Relaxed crystal structures

KCa2Ta3O10 (Amm2), relaxed in r2SCAN:
{"group": "Amm2", "cell": {"a": 3.903, "b": 3.909, "c": 29.979}, "sites": [["K", "2a", 0, 0, 0], ["Ca", "2a", 0, 0, 0.163], ["Ca", "2a", 0, 0, 0.3142], ["Ta", "2b", 0.5, 0, 0.5964], ["Ta", "2b", 0.5, 0, 0.7372], ["Ta", "2b", 0.5, 0, 0.8796], ["O", "2a", 0, 0, 0.6097], ["O", "2a", 0, 0, 0.736], ["O", "2a", 0, 0, 0.8646], ["O", "2b", 0.5, 0, 0.1097], ["O", "2b", 0.5, 0, 0.236], ["O", "2b", 0.5, 0, 0.3645], ["O", "2b", 0.5, 0, 0.5368], ["O", "2b", 0.5, 0, 0.6717], ["O", "2b", 0.5, 0, 0.8018], ["O", "2b", 0.5, 0, 0.9385]]}

CaBi2Ta2O9 (Fmm2), relaxed in r2SCAN:
{"group": "Fmm2", "cell": {"a": 25.026, "b": 5.531, "c": 5.581}, "sites": [["Ca", "4a", 0, 0, 0.02], ["Bi", "8d", 0.1998, 0, 0.0979], ["Ta", "8d", 0.4182, 0, -0.0046], ["O", "4a", 0, 0, 0.4652], ["O", "8d", 0.343, 0, 0.9649], ["O", "8b", 0.25, 0.25, 0.2929], ["O", "16e", 0.0727, 0.2466, 0.2273]]}

Bi2TaO5F (Pc), relaxed in r2SCAN:
{"group": "Pc", "cell": {"a": 8.856, "b": 5.414, "c": 5.415, "beta": 109.38}, "sites": [["Bi", "2a", 0.845, 0.2669, 0.398], ["Bi", "2a", 0.1496, 0.2387, 0.0809], ["Ta", "2a", 0.5076, 0.7435, 0.2803], ["F", "2a", 0.2517, 0.7975, 0.1551], ["O", "2a", -0.0009, 0.0052, 0.2533], ["O", "2a", 0.0048, 0.5036, 0.2591], ["O", "2a", 0.4501, 0.4645, 0.4702], ["O", "2a", 0.5084, 0.9621, 0.5731], ["O", "2a", 0.7294, 0.3156, 0.9071]]}

BaBi2Ta2O9 (I4/mmm), relaxed in r2SCAN:
{"group": "I4/mmm", "cell": {"a": 3.936, "c": 24.773}, "sites": [["Ba", "2a", 0, 0, 0], ["Bi", "4e", 0, 0, 0.2013], ["Ta", "4e", 0, 0, 0.411], ["O", "2b", 0, 0, 0.5], ["O", "4e", 0, 0, 0.3357], ["O", "4d", 0, 0.5, 0.25], ["O", "8g", 0, 0.5, 0.0816]]}

BiTaO4 (P2/c), relaxed in r2SCAN:
{"group": "P2/c", "cell": {"a": 5.276, "b": 5.656, "c": 5.394, "beta": 96.61}, "sites": [["Bi", "2e", 0, 0.7868, 0.25], ["Ta", "2f", 0.5, 0.3244, 0.25], ["O", "4g", 0.2904, 0.423, 0.5177], ["O", "4g", 0.2496, 0.1019, 0.1183]]}

BiUTaO6 (Pc), relaxed in r2SCAN:
{"group": "Pc", "cell": {"a": 8.345, "b": 5.572, "c": 5.41, "beta": 104.48}, "sites": [["Ta", "2a", 0, 0.3133, 0.75], ["Bi", "2a", 0.6582, 0.7622, 0.5638], ["U", "2a", 0.3319, 0.7495, 0.9434], ["O", "2a", 0.8782, 0.4218, 0.4126], ["O", "2a", 0.8415, 0.1019, 0.7945], ["O", "2a", 0.1549, 0.4214, 0.0923], ["O", "2a", 0.1686, 0.0991, 0.6984], ["O", "2a", 0.4965, -0.0051, 0.744], ["O", "2a", 0.4898, 0.4977, 0.7672]]}

BiUTaO6 (P-1), relaxed in r2SCAN:
{"group": "P-1", "cell": {"a": 8.255, "b": 5.599, "c": 5.448, "alpha": 90.36, "beta": 104.78, "gamma": 89.26}, "sites": [["Ta", "2i", 0.0019, 0.3149, 0.7502], ["U", "2i", 0.3296, 0.755, 0.9401], ["Bi", "2i", 0.3445, 0.2448, 0.4354], ["O", "2i", 0.1476, 0.4403, 0.074], ["O", "2i", 0.1329, 0.5917, 0.5989], ["O", "2i", 0.1622, 0.0935, 0.7162], ["O", "2i", 0.1636, 0.8924, 0.1932], ["O", "2i", 0.5019, -0.0041, 0.7569], ["O", "2i", 0.4955, 0.5025, 0.7549]]}

BiTaO4 (Cmc21), relaxed in r2SCAN:
{"group": "Cmc2_1", "cell": {"a": 3.923, "b": 15.147, "c": 5.612}, "sites": [["Bi", "4a", 0.5, 0.3074, 0.46], ["Ta", "4a", 0, 0.4169, -0.0103], ["O", "4a", 0, 0.3208, 0.7464], ["O", "4a", 0, 0.3041, 0.219], ["O", "4a", 0, 0.4828, 0.2929], ["O", "4a", 0.5, 0.4065, 0.0078]]}

BiUTaO6 (Pc), relaxed in r2SCAN:
{"group": "Pc", "cell": {"a": 8.773, "b": 5.404, "c": 5.48, "beta": 109.87}, "sites": [["Bi", "2a", 0.842, 0.2632, 0.398], ["U", "2a", 0.1645, 0.2351, 0.0812], ["Ta", "2a", 0.49, 0.752, 0.2967], ["O", "2a", 0.2664, 0.8788, 0.2547], ["O", "2a", -0.0081, 0.0215, 0.249], ["O", "2a", 0.0134, 0.5081, 0.2894], ["O", "2a", 0.3979, 0.4624, 0.495], ["O", "2a", 0.5375, 0.9663, 0.6323], ["O", "2a", 0.7045, 0.3603, 0.9562]]}

BiTaO4 (C2/c), relaxed in r2SCAN:
{"group": "I2/a", "cell": {"a": 5.646, "b": 11.193, "c": 5.043, "beta": 96.87}, "sites": [["Bi", "4e", 0.25, 0.1061, 0], ["Ta", "4e", 0.25, 0.6589, 0], ["O", "8f", 0.0311, 0.718, 0.2406], ["O", "8f", 0.8983, 0.4582, 0.2419]]}

Bi2U2Ta2O13 (P1), relaxed in r2SCAN:
{"group": "P1", "cell": {"a": 8.685, "b": 5.331, "c": 5.379, "alpha": 94.06, "beta": 107.19, "gamma": 89.97}, "sites": [["Ta", "1a", 0, 0.313, 0.75], ["Ta", "1a", -0.0207, 0.7208, 0.2686], ["Bi", "1a", 0.665, 0.7714, 0.5476], ["Bi", "1a", 0.6573, 0.2223, 0.0615], ["U", "1a", 0.3311, 0.7822, 0.9591], ["U", "1a", 0.3052, 0.2345, 0.4566], ["O", "1a", 0.8636, 0.4784, 0.4197], ["O", "1a", 0.9068, 0.6465, 0.8914], ["O", "1a", 0.8096, 0.1448, 0.7694], ["O", "1a", 0.7451, 0.8446, 0.1806], ["O", "1a", 0.1043, 0.3943, 0.1434], ["O", "1a", 0.1444, 0.5683, 0.6298], ["O", "1a", -0.0003, 0.0489, 0.4602], ["O", "1a", 0.1961, 0.8744, 0.2476], ["O", "1a", 0.4805, 0.9825, 0.7456], ["O", "1a", 0.4874, 1.0438, 0.2722], ["O", "1a", 0.459, 0.4793, 0.6977], ["O", "1a", 0.4491, 0.5311, 0.2025], ["O", "1a", 0.2217, 0.1328, 0.8375]]}

BiHfTaO6 (Pc), relaxed in r2SCAN:
{"group": "Pc", "cell": {"a": 8.145, "b": 5.71, "c": 5.309, "beta": 108.35}, "sites": [["Ta", "2a", 0, 0.3159, 0.75], ["Bi", "2a", 0.6485, 0.7387, 0.5146], ["Hf", "2a", 0.3233, 0.8091, 0.9126], ["O", "2a", 0.8629, 0.4314, 0.3941], ["O", "2a", 0.8452, 0.0976, 0.7718], ["O", "2a", 0.1428, 0.3801, 0.131], ["O", "2a", 0.1781, 0.1288, 0.6766], ["O", "2a", 0.469, 0.9392, 0.6941], ["O", "2a", 0.4967, 0.4213, 0.6098]]}

BiThTaO6 (Pc), no spin, relaxed in r2SCAN:
{"group": "Pc", "cell": {"a": 8.359, "b": 5.65, "c": 5.494, "beta": 104.86}, "sites": [["Ta", "2a", 0, 0.3166, 0.75], ["Bi", "2a", 0.6621, 0.7614, 0.5642], ["Th", "2a", 0.335, 0.7512, 0.9458], ["O", "2a", 0.8786, 0.4214, 0.4133], ["O", "2a", 0.8425, 0.1081, 0.7959], ["O", "2a", 0.157, 0.4305, 0.0834], ["O", "2a", 0.1684, 0.1005, 0.7136], ["O", "2a", 0.5004, -0.0171, 0.7523], ["O", "2a", 0.497, 0.4843, 0.764]]}

BiUTaO6 (P-1), relaxed in PBEsol:
{"group": "P-1", "cell": {"a": 8.174, "b": 5.525, "c": 5.437, "alpha": 89.61, "beta": 104.79, "gamma": 89.6}, "sites": [["Ta", "2i", 0.0009, 0.3157, 0.7501], ["U", "2i", 0.3354, 0.7538, 0.9467], ["Bi", "2i", 0.3374, 0.2407, 0.4386], ["O", "2i", 0.1479, 0.4429, 0.0765], ["O", "2i", 0.138, 0.5841, 0.5971], ["O", "2i", 0.1643, 0.087, 0.7228], ["O", "2i", 0.1688, 0.8976, 0.2033], ["O", "2i", 0.5009, -0.0167, 0.758], ["O", "2i", 0.4976, 0.4884, 0.7601]]}
